Relaxed point defects in Li3AlN2 (Ia-3)

Each is one defect in a periodic cell, named by the atoms that it adds and removes. Nearby atoms may have rearranged, and its site needn't be the most stable one. Unless it was free, the lattice is the bulk crystal's, which may come from another functional.

One interstitial H atom (Al16HLi48N32, charge +1), loosely relaxed in r2SCAN:
97
Lattice="0 0 -9.425 0 9.425 0 9.425 0 0" pbc="T T T"
N 2.356 2.027 -9.412
N 7.072 2.668 -9.415
N 0.009 4.715 -9.41
N 4.707 4.709 -9.418
N 2.352 6.77 -9.411
N 7.079 7.383 -9.412
N 0.001 9.418 -9.418
Li 3.477 8.16 -8.582
Al 1.043 1.126 -8.387
Li 7.976 1.168 -8.369
Li 1.44 3.552 -8.37
Li 6.129 5.883 -8.378
Li 0.88 7.882 -8.4
Li 5.771 1.441 -8.252
Li 3.673 3.288 -8.25
Al 8.34 3.625 -8.332
Al 3.619 5.781 -8.327
Al 5.826 8.346 -8.332
Li 8.351 6.125 -8.24
Li 3.574 1.069 -8.012
Li 5.885 3.665 -7.989
Li 1.166 5.736 -7.973
Li 8.234 8.388 -7.97
H 2.262 8.569 -7.45
N 0.008 2.342 -7.371
N 4.699 7.085 -7.387
N 6.763 0.002 -7.062
N 2.664 4.708 -7.062
N 7.383 4.709 -7.063
N 2.018 0.03 -7.019
N 4.701 2.347 -6.753
N 9.42 7.076 -6.755
Li 8.239 1.054 -6.129
Li 1.168 3.659 -6.134
Li 5.88 5.752 -6.138
Li 3.608 8.358 -6.095
Li 8.368 3.287 -5.873
Li 3.663 6.129 -5.875
Li 5.778 7.99 -5.876
Al 5.803 1.091 -5.797
Li 1.01 1.438 -5.837
Al 3.622 3.624 -5.793
Al 8.329 5.794 -5.788
Li 1.434 5.857 -5.753
Li 3.318 1.186 -5.722
Li 6.138 3.543 -5.75
Al 1.015 8.289 -5.718
Li 7.963 8.261 -5.748
N 9.411 0.002 -4.696
N 7.067 2.043 -4.705
N 2.348 2.654 -4.716
N 0.004 4.714 -4.708
N 4.708 4.713 -4.709
N 7.066 6.757 -4.71
N 2.346 7.388 -4.722
N 4.708 9.423 -4.72
Li 7.993 3.55 -3.655
Li 3.28 5.88 -3.66
Li 6.131 8.252 -3.657
Al 8.325 1.093 -3.607
Li 1.428 1.17 -3.647
Al 1.087 3.621 -3.619
Al 5.796 5.799 -3.622
Al 3.621 8.343 -3.634
Li 3.66 1.434 -3.531
Li 5.758 3.28 -3.535
Li 1.046 6.133 -3.53
Li 8.361 7.997 -3.528
Li 5.876 1.048 -3.277
Li 3.546 3.667 -3.278
Li 8.251 5.76 -3.274
Li 1.16 8.375 -3.251
N -0.001 2.354 -2.661
N 4.702 7.072 -2.676
N 2.667 9.421 -2.357
N 2.044 4.711 -2.349
N 6.751 4.715 -2.349
N 7.378 9.424 -2.345
N 4.707 2.354 -2.036
N 0.003 7.073 -2.032
Li 1.167 1.052 -1.446
Li 8.252 3.664 -1.424
Li 3.551 5.749 -1.423
Li 5.883 8.377 -1.421
Li 3.659 7.989 -1.255
Li 8.372 1.434 -1.161
Li 1.046 3.289 -1.166
Li 5.761 6.141 -1.171
Al 3.628 1.084 -1.091
Al 5.8 3.624 -1.082
Al 1.089 5.799 -1.084
Li 1.444 8.268 -1.067
Al 8.332 8.335 -1.085
Li 6.142 1.172 -1.05
Li 3.283 3.535 -1.047
Li 7.999 5.88 -1.037
N 4.724 -0.001 -0.004
